Relaxed structures: R-3m RbSmSe2(10-11) on Pnma Sb2Se3(101)

4 cells of RbSmSe2(10-11) on 2 of Sb2Se3(101), with [01-1-1] along [010]; the film is strained by +1.0% and −3.8% in the plane and +1.6% along its normal. The learned potential PET-MAD placed the film on the substrate, for up to three pairs of terminations. DFT then relaxed up to 6 Å on each side of the interface, with the rest of the substrate held and the rest of the film rigid, and the same atoms of each slab alone.

The interface (20 Rb, 48 Sb, 112 Se and 20 Sm atoms), relaxed in r2SCAN+rVV10:
200
Lattice="-7.983 0 0 -3.9915 -16.7098 0 0 0 57.6" pbc="T T F"
Se -4.987 -1.795 6.568
Se -0.995 -1.795 6.568
Se -6.984 -4.919 7.826
Se -2.993 -4.919 7.826
Sb -6.981 -2.295 8.225
Sb -2.99 -2.295 8.225
Se -6.995 -8.426 8.264
Se -3.003 -8.426 8.264
Sb -8.991 -10.117 8.725
Sb -5 -10.117 8.725
Se -10.979 -12.593 9.688
Se -6.988 -12.593 9.688
Sb -8.98 -5.675 9.652
Sb -4.989 -5.675 9.652
Sb -8.988 -14.713 10.303
Sb -4.996 -14.713 10.303
Se -4.987 -3.3 10.663
Se -0.995 -3.3 10.663
Se -10.979 -16.526 11.027
Se -6.988 -16.526 11.027
Se -8.987 -9.746 11.322
Se -4.996 -9.746 11.322
Se -6.982 -6.314 11.837
Se -2.99 -6.314 11.837
Sb -6.996 -11.61 12.067
Sb -3.004 -11.61 12.067
Se -8.981 -13.74 12.698
Se -4.989 -13.74 12.698
Sb -6.985 -3.865 12.714
Sb -2.994 -3.865 12.714
Sb -10.977 -16.084 13.678
Sb -6.985 -16.084 13.678
Se -4.989 -1.162 13.841
Se -0.998 -1.162 13.841
Sb -8.981 -7.212 14.179
Sb -4.989 -7.212 14.179
Se -8.981 -4.567 14.556
Se -4.989 -4.567 14.556
Se -8.981 -10.399 14.751
Se -4.989 -10.399 14.751
Se -6.985 -7.321 15.972
Se -2.994 -7.321 15.972
Se -10.977 -13.154 16.166
Se -6.985 -13.154 16.166
Sb -6.985 -10.508 16.543
Sb -2.994 -10.508 16.543
Se -10.977 -16.558 16.881
Se -6.985 -16.558 16.881
Sb -4.989 -1.637 17.044
Sb -0.998 -1.637 17.044
Sb -8.981 -13.855 18.008
Sb -4.989 -13.855 18.008
Se -6.985 -3.981 18.024
Se -2.994 -3.981 18.024
Sb -8.981 -6.113 18.639
Sb -4.989 -6.113 18.639
Se -8.981 -11.417 18.915
Se -4.989 -11.417 18.915
Se -6.985 -7.933 19.396
Se -2.994 -7.933 19.396
Se -4.989 -1.18 19.677
Se -0.998 -1.18 19.677
Se -10.977 -14.406 20.158
Se -6.985 -14.406 20.158
Sb -6.985 -3 20.434
Sb -2.994 -3 20.434
Se -8.981 -5.132 21.049
Se -4.989 -5.132 21.049
Sb -6.985 -11.968 21.065
Sb -2.994 -11.968 21.065
Sb -6.985 -7.476 22.029
Sb -2.994 -7.476 22.029
Se -8.981 -9.264 22.192
Se -4.989 -9.264 22.192
Sb -8.981 -15.315 22.53
Sb -4.989 -15.315 22.53
Se -8.981 -12.669 22.907
Se -4.989 -12.669 22.907
Se -4.989 -1.792 23.102
Se -0.998 -1.792 23.102
Se -10.977 -15.424 24.323
Se -6.985 -15.424 24.323
Se -6.985 -4.546 24.517
Se -2.994 -4.546 24.517
Sb -6.985 -1.9 24.894
Sb -2.994 -1.9 24.894
Se -6.985 -7.951 25.232
Se -2.994 -7.951 25.232
Sb -8.981 -9.739 25.395
Sb -4.989 -9.739 25.395
Se -6.959 -12.07 26.385
Sb -8.981 -5.248 26.359
Sb -4.989 -5.248 26.359
Se -3.003 -12.141 26.479
Sb -8.98 -14.288 27.125
Sb -4.872 -14.283 27.12
Se -4.996 -2.797 27.213
Se -0.94 -2.802 27.374
Se -10.915 -16.057 27.884
Se -7.025 -16.105 27.975
Se -4.958 -9.282 28.024
Se -8.988 -9.252 28.068
Se -6.976 -5.877 28.4
Se -3.031 -5.814 28.372
Sb -6.987 -11.12 28.787
Sb -2.937 -11.012 28.821
Sb -2.873 -3.361 29.104
Se -5.003 -13.257 29.498
Se -8.96 -13.173 29.484
Sb -6.866 -3.762 29.906
Sb -6.922 -15.539 30.515
Sb -4.954 -7.297 30.455
Sb -10.879 -15.482 30.747
Se -0.941 -0.498 30.837
Se -1.141 -4.402 31.02
Sb -8.795 -7.227 31.189
Se -4.953 -0.584 31.175
Se -6.578 -9.071 31.615
Se -5.206 -4.909 31.726
Se -3.069 -8.505 31.75
Rb -4.319 -11.768 32.436
Rb -2.692 -2.372 32.84
Se -9.229 -10.87 33.32
Se -10.693 -14.734 33.482
Se -7.496 -2.35 33.586
Se -8.626 -6.589 33.68
Sm -7.356 -9.094 34.525
Sm -6.411 -4.748 34.53
Sm -5.628 -0.54 34.514
Sm -8.475 -13.171 34.656
Se -7.269 -15.735 35.339
Se -5.252 -7.311 35.427
Se -6.154 -11.596 35.463
Se -4.277 -3.083 35.513
Rb -3.314 -9.992 36.014
Rb -4.445 -14.323 36.285
Rb -2.459 -5.877 36.268
Rb -1.389 -1.719 36.313
Se -9.543 -12.848 37.211
Se -8.508 -8.706 37.176
Se -7.546 -4.512 37.194
Se -6.546 -0.291 37.217
Sm -8.297 -15.389 38.15
Sm -6.316 -7.02 38.121
Sm -7.287 -11.176 38.171
Sm -5.346 -2.842 38.173
Se -6.164 -13.665 39.141
Se -5.166 -9.488 39.141
Se -4.168 -5.31 39.141
Se -3.17 -1.133 39.141
Rb -4.277 -16.524 40.01
Rb -3.279 -12.346 40.01
Rb -2.281 -8.169 40.01
Rb -1.283 -3.991 40.01
Se -9.373 -15.203 40.877
Se -8.375 -11.026 40.877
Se -7.377 -6.848 40.877
Se -6.379 -2.671 40.877
Sm -7.25 -13.463 41.873
Sm -6.252 -9.286 41.873
Sm -5.254 -5.108 41.873
Sm -4.256 -0.931 41.873
Se -6.126 -15.904 42.87
Se -5.128 -11.726 42.87
Se -4.13 -7.549 42.87
Se -3.132 -3.372 42.87
Rb -11.224 -14.585 43.739
Rb -10.226 -10.407 43.739
Rb -9.228 -6.23 43.739
Rb -8.23 -2.053 43.739
Se -8.337 -13.264 44.606
Se -7.339 -9.087 44.606
Se -6.341 -4.909 44.606
Se -5.343 -0.732 44.606
Sm -7.212 -15.702 45.602
Sm -6.214 -11.524 45.602
Sm -5.216 -7.347 45.602
Sm -4.218 -3.169 45.602
Se -4.999 -14.037 46.465
Se -3.993 -9.879 46.45
Se -3.003 -5.682 46.465
Se -1.997 -1.524 46.45
Rb -10.107 -12.698 47.539
Rb -9.082 -8.44 47.478
Rb -8.112 -4.343 47.539
Rb -7.086 -0.085 47.478
Se -8.193 -15.421 48.261
Se -7.25 -11.248 48.291
Se -6.197 -7.066 48.261
Se -5.254 -2.893 48.291
Sm -4.952 -9.593 49.012
Sm -2.957 -1.238 49.012
Sm -5.909 -13.82 49.065
Sm -3.913 -5.466 49.065
Se -5.086 -16.232 50.187
Se -4.16 -11.975 50.243
Se -3.09 -7.877 50.187
Se -2.164 -3.62 50.243
Rb -9.305 -10.522 51.181
Rb -7.309 -2.167 51.181

The strained slab of R-3m RbSmSe2(10-11) alone (20 Rb, 40 Se and 20 Sm atoms), relaxed in r2SCAN+rVV10:
80
Lattice="-7.983 0 0 -3.9915 -16.7098 0 0 0 32" pbc="T T F"
Rb -4.31 -12.178 6.6
Rb -2.312 -3.825 6.595
Se -9.475 -10.723 7.53
Se -7.479 -2.368 7.53
Se -10.556 -14.825 7.599
Se -8.559 -6.47 7.599
Sm -7.674 -8.893 8.749
Sm -5.679 -0.538 8.749
Sm -8.636 -13.118 8.795
Sm -6.64 -4.763 8.795
Se -6.295 -11.472 9.521
Se -4.3 -3.117 9.521
Se -7.356 -15.655 9.572
Se -5.36 -7.3 9.573
Rb -3.473 -9.997 10.276
Rb -1.477 -1.643 10.276
Rb -4.498 -14.262 10.359
Rb -2.502 -5.906 10.358
Se -9.631 -12.806 11.393
Se -8.627 -8.655 11.382
Se -7.635 -4.451 11.393
Se -6.631 -0.3 11.382
Sm -8.371 -15.346 12.29
Sm -7.356 -11.169 12.286
Sm -6.376 -6.991 12.29
Sm -5.36 -2.814 12.286
Se -6.237 -13.637 13.275
Se -5.239 -9.459 13.275
Se -4.241 -5.282 13.275
Se -3.243 -1.104 13.275
Rb -4.35 -16.495 14.144
Rb -3.352 -12.318 14.144
Rb -2.354 -8.14 14.144
Rb -1.356 -3.963 14.144
Se -9.446 -15.174 15.011
Se -8.448 -10.997 15.011
Se -7.45 -6.819 15.011
Se -6.452 -2.642 15.011
Sm -7.323 -13.434 16.007
Sm -6.325 -9.257 16.007
Sm -5.327 -5.08 16.007
Sm -4.329 -0.902 16.007
Se -6.198 -15.875 17.004
Se -5.201 -11.698 17.004
Se -4.203 -7.521 17.004
Se -3.205 -3.343 17.004
Rb -11.297 -14.556 17.873
Rb -10.299 -10.379 17.873
Rb -9.301 -6.201 17.873
Rb -8.303 -2.024 17.873
Se -8.41 -13.236 18.74
Se -7.412 -9.058 18.74
Se -6.414 -4.881 18.74
Se -5.416 -0.703 18.74
Sm -7.284 -15.673 19.736
Sm -6.287 -11.496 19.736
Sm -5.289 -7.318 19.736
Sm -4.291 -3.141 19.736
Se -5.071 -14.008 20.599
Se -4.065 -9.85 20.585
Se -3.076 -5.653 20.599
Se -2.07 -1.495 20.585
Rb -9.155 -8.412 21.612
Rb -7.159 -0.057 21.612
Rb -10.18 -12.669 21.673
Rb -8.184 -4.314 21.673
Se -8.266 -15.393 22.396
Se -7.323 -11.219 22.426
Se -6.27 -7.038 22.396
Se -5.327 -2.865 22.426
Sm -5.025 -9.564 23.147
Sm -3.029 -1.209 23.147
Sm -5.982 -13.792 23.199
Sm -3.986 -5.437 23.199
Se -5.158 -16.203 24.322
Se -3.163 -7.848 24.322
Se -4.233 -11.947 24.378
Se -2.237 -3.592 24.378
Rb -9.378 -10.494 25.316
Rb -7.382 -2.139 25.316
